Relaxed point defects in MgGa2SiN4 (Pmn21)

Each is one defect in a periodic cell, named by the atoms that it adds and removes. Nearby atoms may have rearranged, and its site needn't be the most stable one. Unless it was free, the lattice is the bulk crystal's, which may come from another functional.

N in place of one Ga atom (Ga15Mg8N33Si8, charge -3, atomic moments summing to 0.7 μB), loosely relaxed in r2SCAN:
64
Lattice="6.4035 5.387 -5.0908 6.4035 -5.387 -5.0908 -6.4035 5.387 -5.0908" pbc="T T T"
N 7.933 3.435 -13.326
N 5.011 3.579 -13.33
Si 6.516 4.243 -12.76
Mg 3.267 4.55 -12.767
N 6.467 4.243 -11.018
N 1.843 1.815 -10.867
N 4.67 1.782 -10.777
N 1.766 7.119 -10.758
N 8.228 1.74 -10.747
N 3.258 4.681 -10.689
Mg 6.421 0.879 -10.2
Si 9.664 0.965 -10.151
Ga 4.828 3.616 -10.191
Ga 8.068 3.607 -10.183
Mg 0.008 6.235 -10.166
Ga 1.643 8.977 -10.172
Si 3.222 1.003 -10.135
Ga 1.633 3.598 -10.12
Si 3.206 6.34 -10.129
N 0.262 0.361 -8.456
N 3.32 1.052 -8.47
N 9.625 1.093 -8.411
N 3.261 6.353 -8.388
N -1.485 3.797 -8.251
N 1.429 3.811 -8.281
N 4.98 -1.728 -8.183
N 7.858 -1.679 -8.229
N 5.019 3.627 -8.249
N 7.862 3.624 -8.238
N 6.436 0.749 -8.113
N 0.005 6.162 -8.085
Mg 3.133 -0.741 -7.672
Mg 3.201 4.407 -7.654
Si 6.427 4.435 -7.655
Si 6.428 -0.928 -7.609
Ga 4.793 1.771 -7.642
Ga 7.993 1.774 -7.617
Si 0.028 4.452 -7.646
Ga 1.656 7.038 -7.603
Ga -1.567 7.15 -7.597
Ga -1.744 2.04 -7.541
N -0.154 1.163 -7.44
N 6.423 -1.038 -5.88
N 6.443 4.298 -5.919
N -0.01 4.367 -5.882
N 4.67 -3.597 -5.674
N 4.665 1.761 -5.679
N 3.213 -0.699 -5.58
N -1.868 1.882 -5.587
N -3.218 4.685 -5.573
N 3.256 4.675 -5.551
Mg 0.029 0.918 -5.412
N 1.797 1.798 -5.392
Mg 6.5 -4.502 -5.273
Ga 4.805 -1.73 -5.099
Ga 1.618 3.605 -5.132
Ga 4.835 3.603 -5.089
Si 3.207 1 -5.049
Ga -1.617 3.693 -5.026
N 3.28 1.046 -3.295
N 0.017 0.732 -3.043
Ga 1.633 1.825 -2.676
Ga -1.565 1.785 -2.562
Mg 3.171 -0.789 -2.542

N in place of one Si atom (Ga16Mg8N33Si7, charge +1), loosely relaxed in r2SCAN:
64
Lattice="6.4035 5.387 -5.0908 6.4035 -5.387 -5.0908 -6.4035 5.387 -5.0908" pbc="T T T"
N 4.986 3.559 -13.297
N 7.814 3.559 -13.296
Si 6.4 4.393 -12.693
N 6.4 4.334 -10.952
N 1.756 1.817 -10.757
N 4.618 1.76 -10.753
N 8.181 1.76 -10.753
N 1.764 7.147 -10.758
N 3.183 4.661 -10.633
Mg 6.399 0.871 -10.245
Si 3.173 0.992 -10.153
Si 9.627 0.993 -10.152
Ga 4.787 3.612 -10.16
Ga 8.013 3.611 -10.159
Ga 1.561 3.658 -10.163
Si 3.198 6.355 -10.158
Ga 1.596 8.99 -10.159
N 3.151 1.125 -8.406
N 9.649 1.126 -8.406
N 3.218 6.449 -8.415
N 4.982 -1.725 -8.292
N 7.819 -1.725 -8.292
N 4.965 3.64 -8.212
N 7.834 3.64 -8.211
N -0.003 0.696 -8.122
N 6.4 0.754 -8.149
N -1.25 3.731 -8.137
N 1.24 3.733 -8.135
N -0.003 5.868 -8.068
Si 6.4 -0.927 -7.666
Mg 3.188 -0.848 -7.674
Mg 9.612 -0.848 -7.674
Ga -1.53 1.792 -7.601
Ga 1.524 1.792 -7.601
Ga 4.808 1.794 -7.622
Ga 7.992 1.795 -7.622
N -0.002 4.418 -7.617
Si 6.4 4.441 -7.604
Mg 3.188 4.551 -7.648
Ga -1.617 7.1 -7.594
Ga 1.611 7.1 -7.594
N -0.004 4.347 -6.092
N 6.4 -1.031 -5.923
N 6.4 4.332 -5.862
N 4.64 -3.571 -5.667
N -1.773 1.77 -5.676
N 1.766 1.771 -5.676
N 4.631 1.76 -5.667
N -3.234 4.688 -5.554
N 3.226 4.688 -5.552
N 3.213 -0.728 -5.542
Ga -1.635 3.629 -5.155
Ga 1.628 3.629 -5.154
Mg 6.4 -4.522 -5.135
Ga 4.836 -1.73 -5.073
Mg 6.399 0.843 -5.115
Mg -0.003 0.859 -5.084
Si 3.198 0.966 -5.067
Ga 4.8 3.603 -5.069
N 3.179 1.063 -3.324
N -0.003 0.747 -2.995
Mg 3.207 -0.835 -2.558
Ga -1.584 1.818 -2.541
Ga 1.577 1.818 -2.54

N in place of one Si atom (Ga16Mg8N33Si7, charge +3), loosely relaxed in r2SCAN:
64
Lattice="6.4035 5.387 -5.0908 6.4035 -5.387 -5.0908 -6.4035 5.387 -5.0908" pbc="T T T"
N 4.962 3.599 -13.335
N 7.794 3.576 -13.293
Si 6.369 4.39 -12.694
N 6.413 4.347 -10.965
N 1.763 1.727 -10.928
N 4.635 1.781 -10.796
N 8.167 1.779 -10.73
N 3.226 4.682 -10.703
N 1.744 7.148 -10.737
Si 3.169 1.019 -10.268
Ga 1.725 3.517 -10.251
Mg 6.397 0.94 -10.164
Ga 4.806 3.643 -10.166
Ga 8.021 3.636 -10.155
Si 3.171 6.339 -10.155
Si 9.612 1.012 -10.139
Ga 1.57 8.98 -10.144
N 3.081 1.477 -8.526
N 9.616 1.141 -8.398
N 2.296 2.895 -8.443
N 3.175 6.405 -8.4
N 7.8 -1.714 -8.319
N 4.965 -1.722 -8.213
N 5.067 3.642 -8.247
N 7.872 3.657 -8.205
N -0.088 0.693 -8.142
N 6.378 0.747 -8.096
N -1.242 3.787 -8.094
N -0.073 5.844 -8.027
Mg 3.161 -0.846 -7.694
Mg 9.592 -0.815 -7.702
Mg 3.32 4.49 -7.658
Si 6.409 -0.936 -7.615
Ga -1.604 1.776 -7.554
Ga 7.977 1.813 -7.598
Ga 4.842 1.857 -7.618
Si 6.437 4.456 -7.605
Mg -3.26 4.578 -7.579
Ga -1.712 7.226 -7.61
Ga 1.631 7.141 -7.546
Ga 1.366 1.646 -7.449
N -0.423 4.666 -7.429
N -0.121 4.435 -6.109
N 6.484 -1.084 -5.855
N 6.407 4.343 -5.865
N 4.609 1.778 -5.687
N 4.628 -3.557 -5.636
N 3.216 -0.706 -5.593
N -1.794 1.789 -5.641
N 1.709 1.763 -5.601
N 3.208 4.709 -5.575
N -3.211 4.687 -5.453
Mg 6.406 -4.503 -5.167
Ga 4.832 -1.708 -5.122
Mg 6.387 0.822 -5.126
Si 3.201 0.965 -5.079
Ga 1.659 3.648 -5.145
Ga 4.801 3.624 -5.098
Mg -0.068 0.83 -5.035
Ga -1.661 3.599 -5.043
N 3.19 1.038 -3.346
N -0.041 0.752 -2.997
Ga 1.544 1.805 -2.641
Ga -1.615 1.801 -2.506

N in place of one Si atom (Ga16Mg8N33Si7, charge -1), loosely relaxed in r2SCAN:
64
Lattice="6.4035 5.387 -5.0908 6.4035 -5.387 -5.0908 -6.4035 5.387 -5.0908" pbc="T T T"
N 4.914 3.747 -13.311
N 7.889 3.746 -13.311
Si 6.401 4.427 -12.718
N 6.401 4.317 -10.967
N 1.757 1.773 -10.757
N 4.603 1.781 -10.773
N 8.199 1.781 -10.773
N 1.783 7.16 -10.802
N 3.145 4.632 -10.595
Mg 6.401 0.795 -10.485
Si 3.2 0.964 -10.174
Si 9.601 0.965 -10.172
Ga 4.782 3.604 -10.165
Ga 8.02 3.604 -10.165
Mg -0.003 6.29 -10.152
Ga 1.616 9.002 -10.164
Ga 1.528 3.609 -10.106
Si 3.169 6.334 -10.144
N 3.209 1.069 -8.43
N 9.593 1.069 -8.428
N 3.191 6.466 -8.409
N 4.986 -1.762 -8.276
N 7.815 -1.762 -8.275
N 6.401 0.726 -8.218
N 4.957 3.651 -8.216
N 7.844 3.652 -8.216
N -0.003 6.539 -8.211
N -0.003 0.704 -8.116
N -1.249 3.521 -8.119
N 1.244 3.521 -8.118
Si 6.401 -0.943 -7.667
Ga 4.826 1.789 -7.658
Ga 7.975 1.789 -7.658
Mg -3.1 4.538 -7.68
Mg 3.095 4.538 -7.679
Mg 3.252 -0.838 -7.636
Mg 9.551 -0.837 -7.636
Ga -1.58 1.691 -7.601
Ga 1.575 1.69 -7.601
N -0.003 4.087 -7.591
Si 6.401 4.438 -7.611
Ga 1.572 7.25 -7.646
Ga -1.577 7.25 -7.646
N -0.002 4.162 -6.095
N 6.401 -1.017 -5.91
N 6.4 4.325 -5.873
N 4.641 -3.615 -5.666
N -1.787 1.691 -5.662
N 1.781 1.691 -5.662
N 4.615 1.773 -5.712
N -3.189 4.664 -5.594
N 3.183 4.665 -5.593
N 3.254 -0.755 -5.504
Ga -1.614 3.56 -5.151
Mg 6.401 -4.542 -5.108
Mg -0.003 0.836 -5.092
Si 3.229 0.947 -5.054
Ga 1.609 3.561 -5.149
Ga 4.782 3.615 -5.074
Ga 4.871 -1.777 -5.016
N 3.208 1.079 -3.319
N -0.002 0.737 -3.003
Ga -1.597 1.785 -2.534
Ga 1.593 1.785 -2.534

N in place of one Si atom (Ga16Mg8N33Si7, charge -3), loosely relaxed in r2SCAN:
64
Lattice="6.4035 5.387 -5.0908 6.4035 -5.387 -5.0908 -6.4035 5.387 -5.0908" pbc="T T T"
N 4.974 3.647 -13.308
N 7.829 3.59 -13.315
Si 6.417 4.403 -12.694
N 6.439 4.301 -10.946
N 1.78 1.746 -10.82
N 1.76 7.141 -10.751
N 4.589 1.84 -10.722
N 8.25 1.811 -10.709
N 3.22 4.692 -10.689
Mg 0.014 0.884 -10.181
Mg 6.407 1.037 -10.163
Si 3.212 6.363 -10.179
Ga 1.606 8.989 -10.174
Si 9.645 0.937 -10.138
Si 3.199 0.971 -10.149
Ga 1.617 3.595 -10.1
Ga 4.785 3.664 -10.139
Ga 8.128 3.655 -10.096
Mg 0.014 6.149 -10.036
N -2.02 3.247 -8.532
N 9.546 0.85 -8.404
N 3.241 1.005 -8.416
N 3.22 6.456 -8.441
N 7.785 -1.782 -8.324
N 1.625 3.545 -8.266
N 4.982 -1.771 -8.235
N 5.008 3.634 -8.201
N 7.866 3.655 -8.169
N 0.025 0.689 -8.092
N 6.414 0.756 -8.096
N 0.007 6.203 -7.901
Mg 9.559 -0.973 -7.66
Mg 3.197 -0.879 -7.709
Ga -1.623 1.722 -7.674
Ga 1.609 1.818 -7.662
Mg 3.202 4.532 -7.685
Si 6.414 -0.948 -7.647
Ga 4.82 1.778 -7.607
Ga 8.051 1.784 -7.628
Si 6.433 4.435 -7.611
Mg -2.961 4.607 -7.595
Ga 1.627 7.147 -7.552
Ga -1.584 7.182 -7.56
N -0.604 4.985 -7.202
N 6.426 -1.069 -5.906
N 6.411 4.356 -5.865
N 4.659 -3.712 -5.771
N -0.087 4.606 -5.845
N 3.207 -0.658 -5.668
N -1.76 1.787 -5.687
N 1.786 1.785 -5.699
N 4.677 1.768 -5.654
N 3.224 4.653 -5.609
N -3.222 4.665 -5.525
Ga 1.548 3.687 -5.268
Mg 0.025 0.868 -5.182
Ga 4.783 -1.824 -5.148
Si 3.215 0.988 -5.098
Ga 4.795 3.622 -5.072
Ga -1.587 3.666 -5.106
N 3.221 1.097 -3.354
N 0.021 0.71 -3.084
Ga -1.562 1.753 -2.583
Ga 1.587 1.777 -2.589

N in place of one Si atom (Ga16Mg8N33Si7, charge -5), loosely relaxed in r2SCAN:
64
Lattice="6.4035 5.387 -5.0908 6.4035 -5.387 -5.0908 -6.4035 5.387 -5.0908" pbc="T T T"
N 4.908 3.676 -13.31
N 7.813 3.663 -13.276
Si 6.353 4.377 -12.626
N 6.315 4.241 -10.89
N 1.728 1.704 -10.803
N 8.19 1.805 -10.756
N 3.134 4.801 -10.791
N 1.733 7.218 -10.754
N 4.541 1.805 -10.747
Mg 6.354 0.907 -10.315
Si 3.163 6.387 -10.183
Si 3.154 0.945 -10.133
Si 9.581 0.977 -10.147
Ga 7.96 3.632 -10.127
Mg -0.042 6.262 -10.138
Ga 1.618 9.058 -10.131
Mg -0.004 1.01 -10.008
Ga 1.388 3.633 -9.984
Ga 4.408 3.59 -9.951
N 2.627 3.295 -8.643
N 0.117 3.236 -8.539
N 3.231 0.826 -8.413
N 9.536 1.049 -8.418
N -1.382 3.417 -8.365
N 3.195 6.497 -8.428
N 4.946 -1.782 -8.185
N 7.819 -1.77 -8.187
N 7.952 3.681 -8.165
N -0.05 6.38 -8.166
N 6.383 0.788 -8.142
N 5.14 3.656 -8.126
N -0.063 0.633 -7.969
Si 6.379 -0.914 -7.675
Mg 9.553 -0.853 -7.678
Ga 4.707 1.805 -7.668
Ga 1.502 2.047 -7.705
Mg -2.962 4.543 -7.682
Mg 3.171 -0.934 -7.599
Ga -1.63 1.704 -7.594
Ga 7.953 1.808 -7.607
Si 6.507 4.48 -7.571
Ga -1.588 7.21 -7.605
Ga 1.514 7.162 -7.639
Mg 3.34 4.646 -7.546
N 6.315 -0.964 -5.954
N 6.424 4.437 -5.817
N 4.611 -3.661 -5.716
N -1.807 1.805 -5.657
N 1.747 1.797 -5.7
N 4.593 1.803 -5.701
N -0.009 4.406 -5.654
N -3.202 4.65 -5.615
N 3.153 -0.699 -5.547
N 3.197 4.681 -5.512
Mg -0.03 0.837 -5.227
Ga 4.772 -1.787 -5.148
Si 3.166 1.004 -5.095
Ga 1.529 3.642 -5.079
Ga 4.811 3.635 -5.063
Ga -1.568 3.666 -5.087
N 3.195 1.076 -3.351
N 0.023 0.738 -3.083
Ga -1.562 1.775 -2.565
Ga 1.597 1.78 -2.513

N in place of one Si atom (Ga16Mg8N33Si7, charge +2, atomic moments summing to 0.8 μB), loosely relaxed in r2SCAN:
64
Lattice="6.4035 5.387 -5.0908 6.4035 -5.387 -5.0908 -6.4035 5.387 -5.0908" pbc="T T T"
N 4.959 3.589 -13.325
N 7.79 3.562 -13.289
Si 6.366 4.383 -12.696
N 6.412 4.347 -10.963
N 1.752 1.736 -10.922
N 4.62 1.789 -10.788
N 8.162 1.773 -10.735
N 3.224 4.688 -10.706
N 1.746 7.152 -10.743
Si 3.161 1.028 -10.266
Mg 6.381 0.92 -10.186
Ga 1.718 3.528 -10.247
Ga 4.8 3.64 -10.171
Ga 8.024 3.63 -10.157
Si 3.178 6.348 -10.159
Si 9.609 1.008 -10.144
Ga 1.571 8.984 -10.141
N 3.077 1.482 -8.524
N 9.62 1.14 -8.401
N 2.293 2.898 -8.439
N 3.179 6.407 -8.404
N 7.799 -1.709 -8.321
N 4.963 -1.718 -8.218
N 5.066 3.645 -8.247
N 7.875 3.664 -8.202
N -0.084 0.684 -8.143
N 6.377 0.75 -8.101
N -1.29 3.778 -8.097
N -0.088 5.913 -8.021
Mg 3.157 -0.87 -7.683
Mg 9.597 -0.822 -7.712
Mg 3.318 4.495 -7.652
Si 6.408 -0.935 -7.614
Ga -1.594 1.813 -7.572
Ga 7.981 1.813 -7.605
Ga 4.841 1.856 -7.617
Si 6.438 4.459 -7.605
Mg -3.225 4.577 -7.584
Ga 1.592 7.097 -7.564
Ga -1.662 7.174 -7.621
N -0.307 4.614 -7.464
Ga 1.363 1.646 -7.447
N -0.09 4.415 -6.067
N 6.477 -1.075 -5.853
N 6.401 4.34 -5.864
N 4.61 1.774 -5.687
N 4.624 -3.555 -5.641
N 3.22 -0.709 -5.589
N -1.793 1.798 -5.648
N 1.711 1.757 -5.602
N 3.206 4.703 -5.569
N -3.224 4.697 -5.442
Mg 6.398 -4.504 -5.166
Ga 1.609 3.663 -5.173
Ga 4.842 -1.711 -5.067
Mg 6.392 0.824 -5.095
Si 3.196 0.965 -5.073
Ga -1.643 3.626 -5.065
Ga 4.792 3.62 -5.086
Mg -0.07 0.835 -5.038
N 3.182 1.048 -3.343
N -0.04 0.756 -2.996
Ga 1.551 1.814 -2.643
Ga -1.62 1.808 -2.509

N in place of one Si atom (Ga16Mg8N33Si7, charge -2, atomic moments summing to 0.7 μB), loosely relaxed in r2SCAN:
64
Lattice="6.4035 5.387 -5.0908 6.4035 -5.387 -5.0908 -6.4035 5.387 -5.0908" pbc="T T T"
N 4.972 3.645 -13.321
N 7.821 3.566 -13.311
Si 6.416 4.405 -12.702
N 6.418 4.304 -10.956
N 1.776 1.746 -10.82
N 4.588 1.828 -10.737
N 8.221 1.794 -10.721
N 3.213 4.69 -10.707
N 1.749 7.131 -10.741
Si 9.63 0.942 -10.154
Si 3.192 0.961 -10.158
Si 3.21 6.353 -10.181
Ga 1.605 8.985 -10.17
Mg 6.395 1.027 -10.141
Ga 1.616 3.592 -10.099
Ga 8.071 3.647 -10.134
Ga 4.769 3.655 -10.149
Mg -0.001 6.132 -10.06
N 3.237 0.99 -8.422
N 9.576 0.952 -8.418
N -1.653 3.412 -8.386
N 3.22 6.444 -8.44
N 7.794 -1.766 -8.336
N 1.631 3.556 -8.258
N 4.985 -1.774 -8.249
N 5.019 3.621 -8.213
N 7.875 3.641 -8.19
N 0.03 0.681 -8.106
N 6.41 0.746 -8.098
N -0.014 6.153 -7.89
Mg 3.198 -0.891 -7.693
Mg 9.566 -0.911 -7.687
Ga -1.586 1.751 -7.669
Ga 1.607 1.817 -7.675
Mg 3.223 4.52 -7.688
Si 6.41 -0.955 -7.645
Ga 4.809 1.77 -7.611
Ga 8.025 1.775 -7.614
Si 6.438 4.43 -7.618
Mg -3.041 4.552 -7.638
Ga 1.637 7.128 -7.559
Ga -1.634 7.214 -7.582
N -0.644 5.111 -7.096
N 6.419 -1.085 -5.911
N 6.413 4.348 -5.872
N -0.074 4.572 -5.887
N 4.637 -3.68 -5.747
N -1.764 1.779 -5.689
N 1.776 1.783 -5.703
N 4.665 1.754 -5.655
N 3.201 -0.689 -5.631
N -3.222 4.656 -5.551
N 3.227 4.66 -5.601
Ga 1.581 3.674 -5.262
Mg 0.015 0.864 -5.172
Mg 6.413 -4.503 -5.102
Ga 4.793 -1.822 -5.101
Si 3.202 0.976 -5.095
Ga -1.609 3.641 -5.112
Ga 4.802 3.612 -5.087
N 3.208 1.074 -3.351
N 0.017 0.711 -3.073
Ga -1.567 1.758 -2.574
Ga 1.585 1.786 -2.583

N in place of one Si atom (Ga16Mg8N33Si7, charge -4, atomic moments summing to 0.7 μB), loosely relaxed in r2SCAN:
64
Lattice="6.4035 5.387 -5.0908 6.4035 -5.387 -5.0908 -6.4035 5.387 -5.0908" pbc="T T T"
N 4.925 3.688 -13.307
N 7.824 3.664 -13.289
Si 6.376 4.402 -12.661
N 6.334 4.288 -10.919
N 1.713 1.717 -10.777
N 8.189 1.805 -10.758
N 3.156 4.772 -10.764
N 1.749 7.202 -10.762
N 4.542 1.819 -10.746
Mg 6.359 0.892 -10.318
Si 3.171 6.375 -10.173
Mg -0.022 0.908 -10.106
Si 3.158 0.958 -10.126
Si 9.584 0.98 -10.146
Ga 7.968 3.632 -10.146
Mg -0.034 6.269 -10.146
Ga 1.623 9.038 -10.142
Ga 1.433 3.618 -10.008
Ga 4.544 3.629 -10.039
N -0.034 3.251 -8.45
N 2.452 3.332 -8.521
N 3.236 0.865 -8.407
N 9.554 1.063 -8.413
N -1.423 3.439 -8.374
N 3.201 6.499 -8.425
N 4.954 -1.772 -8.174
N 7.827 -1.766 -8.184
N 5.11 3.653 -8.171
N 7.933 3.676 -8.186
N -0.043 6.355 -8.17
N 6.391 0.783 -8.132
N -0.037 0.669 -8.042
Si 6.393 -0.916 -7.659
Mg 9.561 -0.85 -7.674
Ga 4.728 1.804 -7.666
Ga 1.525 1.968 -7.651
Mg -3.018 4.549 -7.667
Mg 3.176 -0.915 -7.624
Ga -1.63 1.694 -7.57
Ga 7.96 1.807 -7.613
Si 6.488 4.461 -7.593
Ga -1.574 7.207 -7.613
Ga 1.518 7.156 -7.644
Mg 3.346 4.648 -7.547
N 6.342 -0.982 -5.926
N 6.417 4.384 -5.844
N 4.613 -3.647 -5.708
N 1.744 1.786 -5.672
N 4.592 1.797 -5.701
N -0.013 4.393 -5.678
N 3.148 -0.693 -5.566
N -1.796 1.797 -5.648
N -3.205 4.663 -5.604
N 3.205 4.684 -5.505
Ga 4.747 -1.762 -5.189
Mg -0.021 0.86 -5.167
Si 3.169 1.001 -5.084
Ga 1.532 3.65 -5.085
Ga 4.801 3.621 -5.059
Ga -1.566 3.669 -5.078
N 3.199 1.076 -3.338
N 0.02 0.737 -3.053
Ga -1.569 1.785 -2.559
Ga 1.599 1.788 -2.506

Mg in place of one N atom (Ga16Mg9N31Si8, charge +1), loosely relaxed in r2SCAN:
64
Lattice="6.4035 5.387 -5.0908 6.4035 -5.387 -5.0908 -6.4035 5.387 -5.0908" pbc="T T T"
N 4.987 3.55 -13.288
N 7.829 3.553 -13.306
Si 6.408 4.358 -12.7
N 6.399 4.243 -10.937
N 1.795 1.724 -10.762
N 4.712 1.713 -10.714
N 8.124 1.743 -10.743
N 3.106 4.656 -10.693
N 1.757 7.126 -10.738
Ga 4.628 3.679 -10.265
Ga 8.188 3.694 -10.308
Si 9.612 0.91 -10.197
Ga 1.531 3.56 -10.198
Si 3.19 6.33 -10.167
Ga 1.607 8.975 -10.165
Si 3.214 0.928 -10.146
Mg -0.002 6.186 -10.145
Mg 6.409 2.334 -9.433
N 9.599 0.976 -8.452
N 5.039 -1.804 -8.383
N 3.191 1.045 -8.412
N -1.571 3.495 -8.426
N 3.199 6.371 -8.433
N 5.002 3.533 -8.287
N 7.79 3.527 -8.314
N 6.412 0.72 -8.172
N 1.307 3.55 -8.215
N 7.895 -1.835 -8.146
N 0.001 0.644 -8.119
N -0.025 6 -7.97
Mg 3.249 -0.914 -7.834
Si 6.446 -1.002 -7.703
Mg 9.612 -0.92 -7.709
Ga -1.606 1.683 -7.691
Si -0.221 4.245 -7.686
Ga 1.569 1.721 -7.605
Ga 8.067 1.681 -7.561
Mg 3.148 4.439 -7.648
Si 6.401 4.41 -7.63
Ga -1.618 7.106 -7.609
Ga 1.605 7.104 -7.63
Ga 4.756 1.686 -7.53
N 6.381 -1.054 -5.943
N 6.433 4.293 -5.905
N 4.603 -3.653 -5.771
N 3.25 -0.671 -5.725
N -1.782 1.686 -5.737
N 1.781 1.77 -5.669
N 4.66 1.746 -5.622
N -3.231 4.638 -5.555
N 3.322 4.635 -5.586
Mg 0.085 5.682 -5.619
Ga -1.518 3.586 -5.337
Ga 4.772 -1.815 -5.239
Mg 6.392 -4.558 -5.146
Mg 0.019 0.844 -5.135
Si 3.201 0.972 -5.078
Ga 4.833 3.595 -5.065
Ga 1.589 3.694 -5.058
N 3.202 0.97 -3.33
N 0.013 0.681 -3.049
Mg 3.166 -0.936 -2.57
Ga -1.577 1.749 -2.618
Ga 1.604 1.728 -2.532

Mg in place of one N atom (Ga16Mg9N31Si8, charge +3), loosely relaxed in r2SCAN:
64
Lattice="6.4035 5.387 -5.0908 6.4035 -5.387 -5.0908 -6.4035 5.387 -5.0908" pbc="T T T"
N 4.97 3.596 -13.319
N 7.832 3.595 -13.318
Si 6.401 4.396 -12.727
N 6.401 4.28 -10.979
N 1.841 1.662 -10.798
N 4.763 1.68 -10.768
N 8.038 1.681 -10.768
N 3.205 4.678 -10.742
N 1.835 7.172 -10.703
Ga 1.761 3.487 -10.284
Ga 4.724 3.661 -10.281
Ga 8.078 3.66 -10.28
Si 3.277 0.899 -10.161
Si 9.524 0.899 -10.161
Si 3.246 6.344 -10.153
Ga 1.648 9.012 -10.162
Mg 6.4 2.056 -9.385
Si -0.002 4.362 -8.575
N 3.193 1.036 -8.427
N 9.608 1.037 -8.428
N 3.225 6.364 -8.417
N 5.009 3.51 -8.303
N 7.793 3.511 -8.302
N -1.464 3.554 -8.326
N 1.459 3.554 -8.327
N -0.003 6.047 -8.162
N 4.993 -1.807 -8.098
N 7.807 -1.807 -8.099
N -0.002 0.685 -8.133
N 6.401 0.732 -7.826
Mg 3.201 -0.88 -7.736
Mg 9.599 -0.88 -7.737
Mg 3.191 4.45 -7.654
Ga -1.642 7.154 -7.705
Ga 1.636 7.153 -7.703
Ga -1.566 1.733 -7.635
Ga 1.561 1.734 -7.636
Si 6.401 4.378 -7.637
Si 6.401 -0.982 -7.491
Ga 4.686 1.735 -7.498
Ga 8.116 1.735 -7.498
Mg -0.007 5.65 -6.1
N 6.4 4.272 -5.896
N 4.556 -3.725 -5.707
N 3.193 -0.709 -5.65
N -1.732 1.755 -5.678
N 1.727 1.755 -5.679
N 6.401 -1.09 -5.614
N 4.563 1.785 -5.612
N -3.095 4.603 -5.546
N 3.09 4.603 -5.545
Mg 6.401 0.995 -5.305
Ga 4.636 -1.899 -5.193
Mg 6.4 -4.566 -5.136
Mg -0.002 0.809 -5.124
Si 3.152 0.958 -5.062
Ga 4.75 3.626 -5.071
Ga -1.473 3.565 -4.996
Ga 1.466 3.566 -4.998
N 3.173 0.977 -3.326
N -0.003 0.664 -3.033
Mg 3.207 -0.937 -2.564
Ga -1.583 1.698 -2.539
Ga 1.578 1.698 -2.54

Mg in place of one N atom (Ga16Mg9N31Si8, charge +5), loosely relaxed in r2SCAN:
64
Lattice="6.4035 5.387 -5.0908 6.4035 -5.387 -5.0908 -6.4035 5.387 -5.0908" pbc="T T T"
N 4.971 3.586 -13.319
N 7.832 3.585 -13.316
Si 6.401 4.38 -12.71
N 6.401 4.252 -10.955
N 1.814 1.707 -10.795
N 4.719 1.72 -10.748
N 8.078 1.72 -10.745
N 3.13 4.655 -10.72
N 1.775 7.148 -10.733
Ga 1.632 3.527 -10.284
Ga 4.664 3.689 -10.28
Ga 8.139 3.692 -10.283
Si 3.241 0.933 -10.16
Si 9.559 0.933 -10.159
Si 3.175 6.304 -10.163
Ga 1.564 8.989 -10.167
Mg 6.404 2.306 -9.384
N 3.193 1.016 -8.432
N 9.608 1.015 -8.432
N 3.213 6.388 -8.431
N -1.458 3.54 -8.272
N 1.454 3.54 -8.27
N 5.008 3.532 -8.304
N 7.794 3.531 -8.304
N 4.982 -1.813 -8.228
N 7.82 -1.812 -8.229
Si -0.002 4.335 -8.192
N -0.003 0.67 -8.118
N 6.4 0.713 -8.124
N -0.004 6.016 -7.972
Si 6.402 -0.968 -7.655
Mg 3.193 -0.873 -7.695
Mg 9.61 -0.873 -7.694
Ga -1.58 1.687 -7.659
Ga 1.575 1.686 -7.659
Mg 3.225 4.461 -7.695
Ga 4.722 1.712 -7.55
Si 6.401 4.407 -7.639
Ga -1.665 7.167 -7.647
Ga 1.656 7.163 -7.644
Ga 8.081 1.712 -7.547
N 6.4 -1.082 -5.872
N 6.402 4.31 -5.907
Mg -0.01 5.854 -5.822
N 4.581 -3.679 -5.705
N -1.78 1.702 -5.709
N 1.774 1.704 -5.709
N 3.269 -0.73 -5.63
N 4.623 1.761 -5.644
N -3.177 4.633 -5.603
N 3.176 4.633 -5.602
Ga 4.765 -1.859 -5.194
Mg 6.4 0.884 -5.203
Mg 6.4 -4.556 -5.129
Mg -0.003 0.813 -5.128
Si 3.223 0.919 -5.073
Ga 4.835 3.602 -5.078
Ga -1.936 3.396 -4.936
Ga 1.931 3.398 -4.938
N 3.183 1.002 -3.34
N -0.004 0.683 -3.048
Mg 3.173 -0.926 -2.606
Ga -1.576 1.691 -2.537
Ga 1.569 1.69 -2.536
